Relaxed structures: P63/mmc MnAs(10-10) on Pbam Bi2Al4O9(010)

2 cells of MnAs(10-10) on 1 of Bi2Al4O9(010), with [0001] along [001]; the film is strained by +3.0% and −0.2% in the plane and −1.6% along its normal. The learned potential PET-MAD placed the film on the substrate, for up to three pairs of terminations. DFT then relaxed up to 6 Å on each side of the interface, with the rest of the substrate held and the rest of the film rigid, and the same atoms of each slab alone.

The interface (20 Al, 16 As, 10 Bi, 16 Mn and 45 O atoms), relaxed in r2SCAN+rVV10:
107
Lattice="5.6766 0 0 0 7.6954 0 0 0 48" pbc="T T F"
Bi 5.572 1.95 6.635
O 1.671 2.85 6.881
O 4.438 3.17 7.808
Al 2.818 2.617 8.166
O 0.07 0.734 8.392
O 2.887 0.828 8.454
Al 1.49 7.62 9.32
Al 4.265 7.638 9.328
O 2.351 3.442 9.637
O 2.864 6.432 9.698
O 0.027 6.534 9.781
Bi 0.128 2.687 10.523
Al 2.767 4.877 10.538
O 1.446 0.922 10.875
O 4.269 0.934 10.866
O 4.231 4.781 11.564
O 1.386 4.856 11.655
Al 2.868 1.151 11.95
Bi 5.615 6.415 11.923
O 2.83 2.782 12.576
O 0 2.746 12.71
O 2.838 0 13.265
Al 1.477 3.848 13.265
Al 4.199 3.848 13.265
O 0 4.949 13.819
O 2.838 4.905 13.971
Bi 0 1.285 14.602
Al 2.838 6.551 14.578
O 1.421 2.874 14.935
O 4.256 2.874 14.935
O 1.421 6.722 15.646
O 4.256 6.722 15.646
Al 2.838 2.703 16.002
Bi 0 5.132 15.978
O 2.838 1.058 16.61
O 0 1.102 16.761
Al 1.477 0 17.316
Al 4.199 0 17.316
O 2.838 3.848 17.316
O 0 6.594 17.87
O 2.838 6.638 18.021
Al 2.838 4.992 18.629
Bi 0 2.563 18.653
O 1.421 0.974 18.985
O 4.256 0.974 18.985
O 1.421 4.821 19.696
O 4.256 4.821 19.696
Bi 0 6.411 20.029
Al 2.838 1.145 20.053
O 2.838 2.79 20.66
O 0 2.746 20.812
O 2.838 0 21.366
Al 1.477 3.848 21.366
Al 4.199 3.848 21.366
O 0.018 4.946 21.969
O 2.836 4.914 22.056
Bi 5.62 1.282 22.717
Al 2.865 6.545 22.685
O 1.393 2.828 22.977
O 4.233 2.903 23.061
O 1.444 6.78 23.764
O 4.267 6.76 23.773
Al 2.774 2.819 24.089
Bi 0.122 5.027 24.126
O 0.016 1.174 24.864
O 2.858 1.265 24.939
O 2.397 4.267 24.979
Al 1.479 0.084 25.325
Al 4.253 0.058 25.313
O 0.054 6.935 26.22
O 2.872 6.871 26.19
Al 2.805 5.083 26.47
O 4.402 4.543 26.928
O 1.589 4.769 27.675
Bi 5.566 5.797 28.025
As 2.75 0.494 30.188
As 2.799 4.365 30.247
Mn 1.42 2.446 31.277
Mn 4.137 2.402 31.279
Mn 1.424 6.272 31.32
Mn 4.136 6.312 31.305
As 5.638 0.512 32.179
As 5.592 4.357 32.166
As 2.781 2.436 33.451
As 2.787 6.294 33.471
Mn 1.348 0.519 34.425
Mn 4.211 0.522 34.421
Mn 1.346 4.364 34.417
Mn 4.21 4.361 34.43
As 5.615 2.442 35.495
As 5.615 6.29 35.495
As 2.777 0.518 36.557
As 2.777 4.366 36.557
Mn 1.357 2.442 37.619
Mn 4.196 2.442 37.619
Mn 1.357 6.29 37.619
Mn 4.196 6.29 37.619
As 5.615 0.518 38.68
As 5.615 4.366 38.68
As 2.777 2.442 39.742
As 2.777 6.29 39.742
Mn 1.357 0.518 40.804
Mn 4.196 0.518 40.804
Mn 1.357 4.366 40.804
Mn 4.196 4.366 40.804
As 5.615 2.442 41.865
As 5.615 6.29 41.865

The strained slab of P63/mmc MnAs(10-10) alone (16 As and 16 Mn atoms), relaxed in r2SCAN+rVV10:
32
Lattice="5.6766 0 0 0 7.6954 0 0 0 25.6" pbc="T T F"
As 2.151 0.731 7
As 2.151 4.578 7
Mn 0.794 2.655 8.07
Mn 3.508 2.654 8.072
Mn 0.794 6.502 8.07
Mn 3.508 6.502 8.072
As 4.99 0.73 8.962
As 4.99 4.578 8.962
As 2.15 2.654 10.241
As 2.15 6.502 10.241
Mn 0.717 0.73 11.199
Mn 3.584 0.73 11.198
Mn 0.717 4.578 11.199
Mn 3.584 4.578 11.198
As 4.989 2.654 12.269
As 4.989 6.502 12.269
As 2.151 0.73 13.331
As 2.151 4.578 13.331
Mn 0.732 2.654 14.393
Mn 3.57 2.654 14.393
Mn 0.732 6.502 14.393
Mn 3.57 6.502 14.393
As 4.989 0.73 15.454
As 4.989 4.578 15.454
As 2.151 2.654 16.516
As 2.151 6.502 16.516
Mn 0.732 0.73 17.578
Mn 3.57 0.73 17.578
Mn 0.732 4.578 17.578
Mn 3.57 4.578 17.578
As 4.989 2.654 18.639
As 4.989 6.502 18.639
